Relaxed structures: Im-3m Li(111) on P-31c Ti3O(0001)

1 cell of Li(111) on 1 of Ti3O(0001), with [1-10] along [11-20]; the film is strained by +4.4% and +4.4% in the plane and −1.3% along its normal. The learned potential PET-MAD placed the film on the substrate, for up to three pairs of terminations. DFT then relaxed up to 6 Å on each side of the interface, with the rest of the substrate held and the rest of the film rigid, and the same atoms of each slab alone.

The interface (12 Li, 6 O and 18 Ti atoms), relaxed in r2SCAN+rVV10:
36
Lattice="5.127 0 0 -2.5635 4.4401 0 0 0 38.4" pbc="T T F"
Ti 0.844 1.479 7.388
Ti -1.706 2.955 7.382
Ti 0.844 4.431 7.385
Ti 1.692 0.023 9.572
Ti 4.253 1.448 9.574
Ti 1.74 2.958 9.572
O 2.561 1.478 10.805
O 2.562 4.438 10.805
Ti 3.431 0.025 12.065
Ti 0.87 1.452 12.065
Ti 3.386 2.959 12.065
Ti -0.827 1.482 14.273
Ti 1.693 2.983 14.273
Ti -0.866 4.415 14.273
O 0.001 0 15.521
O 0 2.961 15.523
Ti 0.825 1.481 16.781
Ti -1.695 2.983 16.781
Ti 0.869 4.416 16.78
Ti 1.692 0.034 18.974
Ti 4.25 1.449 18.975
Ti 1.744 2.959 18.974
O 0.001 0.002 20.171
O 2.562 1.483 20.174
Li 3.539 0.2 21.294
Li 0.96 1.281 21.298
Li 3.187 2.97 21.299
Li -0.001 2.967 23.428
Li 2.566 1.484 24.166
Li 5.116 0.013 24.802
Li -0.012 2.977 26.208
Li 2.554 1.5 27.081
Li -0.007 0.024 28.174
Li -0.005 2.986 29.237
Li 2.56 1.512 29.886
Li -0.003 0.033 31.089

The slab of P-31c Ti3O(0001) alone (6 O and 18 Ti atoms), relaxed in r2SCAN+rVV10:
24
Lattice="5.127 0 0 -2.5635 4.4401 0 0 0 25.6" pbc="T T F"
Ti 0.844 1.479 6.512
Ti -1.706 2.955 6.507
Ti 0.844 4.431 6.51
Ti 1.692 0.023 8.697
Ti 4.253 1.448 8.698
Ti 1.74 2.958 8.696
O 2.561 1.478 9.93
O 2.562 4.438 9.93
Ti 3.431 0.025 11.19
Ti 0.87 1.452 11.19
Ti 3.386 2.959 11.19
Ti -0.827 1.482 13.397
Ti 1.693 2.983 13.397
Ti -0.866 4.415 13.397
O 0.001 0 14.646
O 0 2.96 14.645
Ti 0.831 1.478 15.901
Ti -1.7 2.977 15.904
Ti 0.866 4.418 15.903
Ti 1.66 0.081 18.153
Ti 4.223 1.399 18.151
Ti 1.799 2.957 18.151
O 2.562 1.48 19.102
O 2.561 4.439 19.093

The strained slab of Im-3m Li(111) alone (12 Li atoms), relaxed in r2SCAN+rVV10:
12
Lattice="5.127 0 0 -2.5635 4.4401 0 0 0 24" pbc="T T F"
Li -0.035 2.979 6.6
Li 2.538 1.5 7.782
Li 5.103 0.02 8.438
Li -0.022 2.975 9.54
Li 2.54 1.499 10.581
Li 5.106 0.025 11.463
Li -0.018 2.991 12.519
Li 2.548 1.514 13.392
Li -0.013 0.037 14.485
Li -0.011 3 15.548
Li 2.553 1.526 16.197
Li -0.009 0.047 17.4

The interface (12 Li, 6 O and 18 Ti atoms), relaxed in r2SCAN+rVV10:
36
Lattice="5.127 0 0 -2.5635 4.4401 0 0 0 38.4" pbc="T T F"
O 5.123 0.002 6.926
Ti 3.476 0 7.929
Ti 0.823 1.426 7.934
Ti 3.38 3.015 7.931
Ti -0.832 1.477 10.139
Ti 1.698 2.977 10.138
Ti -0.869 4.414 10.14
O 0.001 2.958 11.379
O 2.561 4.439 11.37
Ti 0.827 1.482 12.631
Ti -1.693 2.983 12.631
Ti 0.866 4.415 12.631
Ti 1.697 0.025 14.849
Ti 4.257 1.457 14.849
Ti 1.737 2.958 14.849
O 5.127 0 16.098
O 2.564 1.48 16.096
Ti 3.433 0.026 17.356
Ti 0.871 1.452 17.356
Ti 3.385 2.96 17.356
Ti -0.838 1.509 19.544
Ti 1.671 2.96 19.543
Ti -0.835 4.406 19.544
O -0.002 2.956 20.754
Li 0.842 1.665 21.914
Li -1.543 2.881 21.914
Li 0.702 4.333 21.913
Li 0.003 0 24.006
Li 2.569 1.477 24.565
Li 0.012 2.953 25.359
Li -2.542 4.422 26.709
Li 2.584 1.465 27.582
Li 0.019 2.949 28.676
Li -2.546 4.432 29.739
Li 2.576 1.476 30.387
Li 0.013 2.957 31.591

The slab of P-31c Ti3O(0001) alone (6 O and 18 Ti atoms), relaxed in r2SCAN+rVV10:
24
Lattice="5.127 0 0 -2.5635 4.4401 0 0 0 26.88" pbc="T T F"
O 5.123 0.002 6.631
Ti 3.476 0 7.633
Ti 0.823 1.426 7.639
Ti 3.38 3.015 7.636
Ti -0.832 1.477 9.844
Ti 1.698 2.977 9.842
Ti -0.869 4.414 9.845
O 0.001 2.958 11.084
O 2.561 4.439 11.075
Ti 0.827 1.482 12.336
Ti -1.693 2.983 12.336
Ti 0.866 4.415 12.336
Ti 1.697 0.025 14.554
Ti 4.257 1.457 14.554
Ti 1.737 2.958 14.554
O 2.564 1.478 15.805
O 2.562 4.439 15.805
Ti 3.431 0.02 17.064
Ti 0.868 1.456 17.063
Ti 3.392 2.96 17.063
Ti -0.832 1.527 19.261
Ti 1.659 2.959 19.26
Ti -0.825 4.399 19.26
O 0 2.958 20.241

The interface (12 Li, 6 O and 18 Ti atoms), relaxed in r2SCAN+rVV10:
36
Lattice="5.127 0 0 -2.5635 4.4401 0 0 0 38.4" pbc="T T F"
O 2.557 1.48 6.826
O 2.559 4.439 6.827
Ti 3.449 0.066 7.773
Ti 0.888 1.416 7.774
Ti 3.342 2.962 7.772
Ti -0.831 1.481 10.038
Ti 1.696 2.976 10.035
Ti -0.865 4.416 10.035
O 0 2.959 11.274
O 2.562 4.439 11.267
Ti 0.827 1.482 12.527
Ti -1.693 2.983 12.527
Ti 0.866 4.415 12.527
Ti 1.693 0.027 14.742
Ti 4.255 1.455 14.742
Ti 1.739 2.957 14.741
O 5.124 0 15.991
O 2.561 1.479 15.989
Ti 3.429 0.023 17.247
Ti 0.864 1.456 17.249
Ti 3.388 2.959 17.248
Ti 4.266 1.482 19.446
Ti 1.69 2.951 19.442
Ti -0.857 4.427 19.442
Li 0.863 1.575 21.929
Li -1.662 2.882 21.927
Li 0.733 4.414 21.926
Li 2.538 4.432 24.087
Li 2.534 1.467 24.647
Li -0.031 2.941 25.309
Li 2.513 4.402 26.784
Li 2.512 1.446 27.657
Li -0.054 2.93 28.75
Li 2.509 4.413 29.813
Li 2.503 1.457 30.462
Li -0.06 2.938 31.665

The slab of P-31c Ti3O(0001) alone (6 O and 18 Ti atoms), relaxed in r2SCAN+rVV10:
24
Lattice="5.127 0 0 -2.5635 4.4401 0 0 0 25.6" pbc="T T F"
O 2.557 1.48 6.505
O 2.559 4.439 6.506
Ti 3.449 0.066 7.452
Ti 0.888 1.416 7.453
Ti 3.342 2.962 7.451
Ti -0.831 1.481 9.717
Ti 1.696 2.976 9.714
Ti -0.865 4.416 9.714
O 2.562 4.439 10.945
O 0 2.959 10.952
Ti 0.827 1.482 12.206
Ti -1.693 2.983 12.206
Ti 0.866 4.415 12.206
Ti 1.696 0.027 14.422
Ti 4.259 1.457 14.421
Ti 1.739 2.959 14.421
O 0 0.002 15.671
O 2.566 1.48 15.669
Ti 3.437 0.031 16.94
Ti 0.875 1.448 16.939
Ti 3.381 2.961 16.938
Ti -0.851 1.493 19.097
Ti 1.699 2.956 19.114
Ti -0.85 4.432 19.11
